Relaxed point defects in KMg2V4Si8O24 (C2/m)

Each is one defect in a periodic cell, named by the atoms that it adds and removes. Nearby atoms may have rearranged, and its site needn't be the most stable one. Unless it was free, the lattice is the bulk crystal's, which may come from another functional.

One K vacancy (K3Mg8O96Si32V16), relaxed in r2SCAN:
155
Lattice="0 -9.0299 0 10.582 0 -0.0003 11.298 13.5448 19.4132" pbc="T T T"
K 2.59 -9.03 -0.002
K 5.291 -4.515 0
K 7.991 0 0.002
O 1.347 -6.8 1.633
O 3.973 -6.782 1.623
O 6.615 -6.769 1.623
O 9.241 -6.813 1.634
O 2.709 -4.515 1.639
O 7.911 -4.515 1.639
O 6.615 -2.261 1.623
O 1.347 -2.23 1.633
O 3.973 -2.247 1.623
O 9.241 -2.217 1.634
O 5.311 0 1.628
O 10.6 0 1.625
Si 2.647 -6.027 2.232
Si 7.947 -6.027 2.233
Si 2.647 -3.003 2.232
Si 7.947 -3.003 2.233
Si 5.297 -1.515 2.24
Si 10.588 -1.521 2.23
Si 5.297 1.515 2.24
Si 10.588 1.521 2.23
O 2.651 -6.036 3.842
O 7.941 -6.037 3.843
O 2.651 -2.994 3.842
O 7.941 -2.993 3.843
O 5.295 -1.52 3.844
O 10.588 -1.524 3.84
O 5.295 1.52 3.844
O 10.588 1.524 3.84
O 5.337 -4.515 3.9
O 10.629 -4.515 3.923
O 2.699 0 3.902
O 7.982 0 3.901
Mg 7.061 -4.515 4.98
Mg 12.356 -4.515 4.989
V 4.439 -3.178 4.979
V 9.732 -3.176 4.982
V 7.088 -1.338 4.98
V 12.379 -1.338 4.975
Mg 4.418 0 4.991
Mg 9.709 0 4.978
V 7.088 1.338 4.98
V 12.379 1.338 4.975
V 4.439 3.178 4.979
V 9.732 3.176 4.982
O 3.538 -4.515 5.971
O 8.826 -4.515 5.966
O 6.184 0 5.968
O 11.475 0 5.961
O 6.217 -2.979 6.058
O 11.509 -2.977 6.061
O 3.572 -1.537 6.06
O 8.865 -1.535 6.059
O 3.572 1.537 6.06
O 8.865 1.535 6.059
O 6.217 2.979 6.058
O 11.509 2.977 6.061
Si 6.216 -2.996 7.708
Si 11.508 -2.995 7.71
Si 8.863 -1.519 7.709
Si 14.153 -1.52 7.709
Si 8.863 1.519 7.709
Si 14.153 1.52 7.709
Si 6.216 2.996 7.708
Si 11.508 2.995 7.71
O 7.569 -2.311 8.245
O 12.86 -2.311 8.249
O 4.924 -2.204 8.247
O 10.215 -2.203 8.248
O 8.797 0 8.227
O 14.088 0 8.225
O 4.924 2.204 8.247
O 10.215 2.203 8.248
O 7.569 2.311 8.245
O 12.86 2.311 8.249
O 6.152 4.515 8.225
O 11.442 4.515 8.225
O 10.438 0 11.188
O 15.728 0 11.188
O 9.02 2.204 11.164
O 14.311 2.204 11.168
O 11.665 2.312 11.165
O 16.956 2.311 11.166
O 7.792 4.515 11.188
O 13.083 4.515 11.186
O 11.665 6.718 11.165
O 16.956 6.719 11.166
O 9.02 6.826 11.164
O 14.311 6.826 11.168
Si 10.372 1.52 11.703
Si 15.664 1.519 11.705
Si 7.727 2.995 11.704
Si 13.017 2.996 11.704
Si 7.727 6.035 11.704
Si 13.017 6.034 11.704
Si 10.372 7.51 11.703
Si 15.664 7.511 11.705
O 10.371 1.538 13.352
O 15.662 1.536 13.355
O 13.015 2.98 13.354
O 18.308 2.978 13.353
O 15.696 4.515 13.445
O 13.015 6.05 13.354
O 18.308 6.052 13.353
O 10.371 7.492 13.352
O 15.662 7.494 13.355
O 13.054 9.03 13.447
O 18.342 9.03 13.442
O 10.405 4.515 13.452
V 12.148 1.339 14.431
V 17.441 1.336 14.434
V 9.501 3.177 14.438
V 14.791 3.177 14.433
Mg 12.171 4.515 14.435
Mg 17.462 4.515 14.422
V 9.501 5.853 14.438
V 14.791 5.853 14.433
V 12.148 7.691 14.431
V 17.441 7.693 14.434
Mg 9.524 9.03 14.424
Mg 14.819 9.03 14.432
O 13.898 4.515 15.512
O 19.181 4.515 15.511
O 11.25 9.03 15.49
O 16.543 9.03 15.513
O 11.292 2.991 15.573
O 16.585 2.995 15.569
O 11.292 6.039 15.573
O 16.585 6.035 15.569
O 13.939 7.508 15.57
O 19.229 7.509 15.571
O 13.939 10.551 15.57
O 19.229 10.551 15.571
Si 11.292 2.994 17.183
Si 16.583 3 17.173
Si 11.292 6.036 17.183
Si 16.583 6.03 17.173
Si 13.933 7.518 17.18
Si 19.233 7.518 17.181
Si 13.933 10.542 17.18
Si 19.233 10.542 17.181
O 11.28 4.515 17.788
O 16.569 4.515 17.785
O 12.639 6.732 17.779
O 20.533 6.745 17.78
O 15.265 6.776 17.79
O 17.907 6.762 17.79
O 13.969 9.03 17.774
O 19.171 9.03 17.774
O 12.639 11.328 17.779
O 15.265 11.284 17.79
O 17.907 11.298 17.79
O 20.533 11.315 17.78
